Relaxed structures from a DFT study of Mo on Al's site at the coherent twin boundary on (111) in Al (Fm-3m)

They can include metastable forms, forms that only their symmetry keeps from distorting, and reference structures, such as a clean host or a free molecule. Many lattices were held, and may come from another functional. Learned potentials proposed many of the starting structures, and made any amorphous part.

A periodic cell with the fault and a point defect at one site (191 Al and 1 Mo atoms), relaxed in r2SCAN:
192
Lattice="8.4618 -4.8854 0 0 9.7708 0 0 0 36.9409" pbc="T T T"
Al 1.387 -0.801 2.215
Al 0 1.601 2.215
Al 7.075 4.085 2.215
Al 5.595 -3.23 2.269
Al 7.049 -0.854 2.253
Al 4.198 -0.792 2.253
Al 5.677 1.646 2.253
Al 2.867 1.655 2.269
Al 1.413 4.031 2.253
Al 4.264 4.094 2.253
Al 0 6.46 2.269
Al 2.785 6.532 2.253
Al 7.046 -4.068 4.529
Al 1.416 0.817 4.529
Al 0 8.136 4.529
Al 2.812 -1.623 4.569
Al 5.63 -1.624 4.567
Al 4.241 0.821 4.567
Al 7.053 0.802 4.567
Al 0 3.247 4.569
Al 2.832 3.262 4.567
Al 5.65 3.262 4.569
Al 1.409 5.688 4.567
Al 4.221 5.707 4.567
Al 0 0 6.84
Al 4.228 -2.441 6.865
Al 7.051 -2.446 6.863
Al 2.818 0.002 6.863
Al 5.641 0 6.872
Al 1.411 2.439 6.863
Al 4.234 2.444 6.865
Al 7.055 2.444 6.863
Al 0 4.882 6.865
Al 2.821 4.885 6.872
Al 5.644 4.888 6.863
Al 1.407 7.329 6.863
Al 5.642 -3.257 9.189
Al 1.41 -0.814 9.186
Al 4.23 -0.815 9.188
Al 7.052 -0.814 9.188
Al 0 1.629 9.186
Al 2.82 1.628 9.189
Al 5.641 1.629 9.188
Al 1.41 4.071 9.188
Al 4.231 4.071 9.188
Al 7.051 4.071 9.186
Al 0 6.515 9.189
Al 2.821 6.514 9.188
Al 4.23 -2.442 11.51
Al 7.051 -2.44 11.509
Al 0 0 11.515
Al 2.823 -0.001 11.509
Al 5.641 0 11.512
Al 1.411 2.446 11.509
Al 4.231 2.443 11.51
Al 7.05 2.44 11.509
Al 0 4.885 11.51
Al 2.821 4.885 11.512
Al 5.638 4.885 11.509
Al 1.412 7.326 11.509
Al 7.05 -4.07 13.813
Al 2.821 -1.629 13.813
Al 5.641 -1.629 13.812
Al 1.412 0.815 13.813
Al 4.231 0.815 13.812
Al 7.052 0.814 13.812
Al 0 3.258 13.813
Al 2.821 3.257 13.812
Al 5.641 3.257 13.813
Al 1.41 5.7 13.812
Al 4.231 5.7 13.812
Al 0 8.14 13.813
Al 5.64 -3.256 16.122
Al 1.41 -0.814 16.121
Al 4.23 -0.814 16.121
Al 7.052 -0.815 16.121
Al 0 1.628 16.121
Al 2.822 1.629 16.122
Al 5.642 1.629 16.121
Al 1.41 4.071 16.121
Al 4.231 4.071 16.121
Al 7.052 4.071 16.121
Al 0 6.513 16.122
Al 2.82 6.514 16.121
Al 4.231 -2.443 18.427
Al 7.052 -2.443 18.427
Al 0 0 18.427
Al 2.82 0 18.427
Al 5.641 0 18.427
Al 1.41 2.442 18.427
Al 4.231 2.443 18.427
Al 7.052 2.443 18.427
Al 0 4.885 18.427
Al 2.821 4.885 18.427
Al 5.642 4.885 18.427
Al 1.41 7.329 18.427
Al 7.052 -4.071 20.733
Al 2.822 -1.629 20.732
Al 5.642 -1.629 20.732
Al 1.41 0.814 20.733
Al 4.23 0.814 20.732
Al 7.052 0.815 20.732
Al 0 3.258 20.732
Al 2.82 3.257 20.732
Al 5.64 3.256 20.732
Al 1.41 5.7 20.732
Al 4.231 5.699 20.732
Al 0 8.143 20.733
Al 5.641 -3.257 23.041
Al 1.412 -0.815 23.041
Al 4.231 -0.815 23.042
Al 7.052 -0.814 23.042
Al 0 1.631 23.041
Al 2.821 1.629 23.041
Al 5.641 1.629 23.042
Al 1.41 4.071 23.042
Al 4.231 4.071 23.042
Al 7.05 4.07 23.041
Al 0 6.513 23.041
Al 2.821 6.514 23.042
Al 4.231 -2.443 25.344
Al 7.05 -2.44 25.345
Al 0 0 25.338
Al 2.823 0.001 25.345
Al 5.641 0 25.342
Al 1.412 2.445 25.345
Al 4.23 2.442 25.344
Al 7.051 2.44 25.345
Al 0 4.886 25.344
Al 2.821 4.885 25.342
Al 5.638 4.886 25.345
Al 1.411 7.325 25.345
Al 7.051 -4.071 27.668
Al 2.82 -1.628 27.665
Al 5.641 -1.629 27.666
Al 1.41 0.814 27.668
Al 4.23 0.815 27.666
Al 7.052 0.814 27.666
Al 0 3.256 27.665
Al 2.821 3.256 27.666
Al 5.642 3.257 27.665
Al 1.41 5.7 27.666
Al 4.231 5.7 27.666
Al 0 8.142 27.668
Al 4.234 -2.444 29.989
Al 7.055 -2.444 29.991
Al 0 0 30.013
Al 2.818 -0.002 29.991
Al 5.641 0 29.982
Al 1.407 2.442 29.991
Al 4.228 2.441 29.989
Al 7.051 2.446 29.991
Al 0 4.889 29.989
Al 2.821 4.885 29.982
Al 5.644 4.883 29.991
Al 1.411 7.331 29.991
Al 5.65 -3.262 32.284
Al 1.416 -0.817 32.325
Al 4.241 -0.821 32.286
Al 7.053 -0.802 32.286
Al 0 1.635 32.325
Al 2.812 1.623 32.284
Al 5.63 1.624 32.286
Al 1.409 4.083 32.286
Al 4.221 4.064 32.286
Al 7.046 4.068 32.325
Al 0 6.524 32.284
Al 2.832 6.509 32.286
Al 7.075 -4.085 34.639
Al 2.867 -1.655 34.585
Al 5.677 -1.646 34.601
Al 1.387 0.801 34.639
Al 4.198 0.792 34.601
Al 7.049 0.854 34.601
Al 2.785 3.239 34.601
Al 5.595 3.23 34.585
Al 0 3.311 34.585
Al 1.413 5.74 34.601
Al 4.264 5.677 34.601
Al 0 8.169 34.639
Al 7.074 -2.483 36.897
Al 4.231 -2.443 36.897
Mo 0 0 36.897
Al 2.775 0 36.897
Al 5.641 0 36.897
Al 1.387 2.403 36.897
Al 4.231 2.443 36.897
Al 7.074 2.483 36.897
Al 0 4.885 36.897
Al 2.821 4.885 36.897
Al 5.687 4.885 36.897
Al 1.387 7.368 36.897
